Relaxed surfaces of KAu8Ga14 (P-3m1)

Miller indices refer to the conventional cell with roughly a = 4.3 Å, c = 29.1 Å. A slab's termination, or an adsorbate's site, needn't be the most stable one. Unless it was free, the lattice is the bulk crystal's, which may come from another functional.

A (0001) slab (16 Au, 28 Ga and 2 K atoms), relaxed in r2SCAN:
46
Lattice="4.3139 0 0 0 7.4718 0 0 0 44.6375" pbc="T T F"
K 0 7.438 8.101
Au 0 2.518 10.173
Au 2.157 6.197 10.2
Ga 2.157 1.248 10.719
Ga 0 4.982 10.766
Ga 0 2.496 12.741
Ga 2.157 6.221 12.778
Au 2.157 1.251 13.435
Au 0 4.977 13.487
Ga 0 0.006 14.404
Ga 2.157 3.73 14.428
Ga 2.157 1.236 16.109
Ga 0 4.966 16.143
Au 0 7.458 17.027
Au 2.157 3.714 17.051
Ga 0 2.467 17.926
Ga 2.157 6.21 17.918
Ga 2.157 3.725 19.669
Ga 0 7.464 19.656
Au 0 2.478 20.57
Au 2.157 6.216 20.563
Ga 2.157 1.232 21.424
Ga 0 4.97 21.426
Ga 0 2.504 23.213
Ga 2.157 6.238 23.212
Au 2.157 1.258 24.068
Au 0 4.992 24.074
Ga 0 0.011 24.969
Ga 2.157 3.744 24.982
Ga 2.157 1.269 26.711
Ga 0 4.997 26.72
Au 0 0.022 27.586
Au 2.157 3.749 27.611
Ga 0 2.5 28.529
Ga 2.157 6.241 28.494
Ga 0 0.006 30.209
Ga 2.157 3.73 30.234
Au 0 2.485 31.202
Au 2.157 6.231 31.15
Ga 2.157 1.239 31.896
Ga 0 4.987 31.86
Ga 0 2.488 33.919
Ga 2.157 6.225 33.871
Au 0 5.011 34.438
Au 2.157 1.218 34.464
K 2.157 3.77 36.536

A (0001) slab (8 Au, 14 Ga and 1 K atoms), relaxed in r2SCAN with the first 16 atoms held:
23
Lattice="4.3139 0 0 -2.1569 3.7359 0 0 0 42.224" pbc="T T F"
Ga 0 0 11.995
Ga 2.157 1.245 13.707
Au 0 0 14.624
Ga 0 2.491 15.506
Ga 0 0 17.252
Au 0 2.491 18.156
Ga 2.157 1.245 19.009
Ga 0 2.491 20.802
Au 2.157 1.245 21.655
Ga 0 0 22.559
Ga 2.157 1.245 24.305
Au 0 0 25.187
Ga 0 2.491 26.104
Ga 0 0 27.816
Au 0 2.491 28.769
Ga 2.157 1.245 29.457
Au 0 2.491 7.762
Ga 2.157 1.245 8.32
Ga 0 2.491 10.313
Au 2.157 1.245 11.054
Ga 0 2.491 31.489
Au 2.157 1.245 32.045
K 0 0 34.219
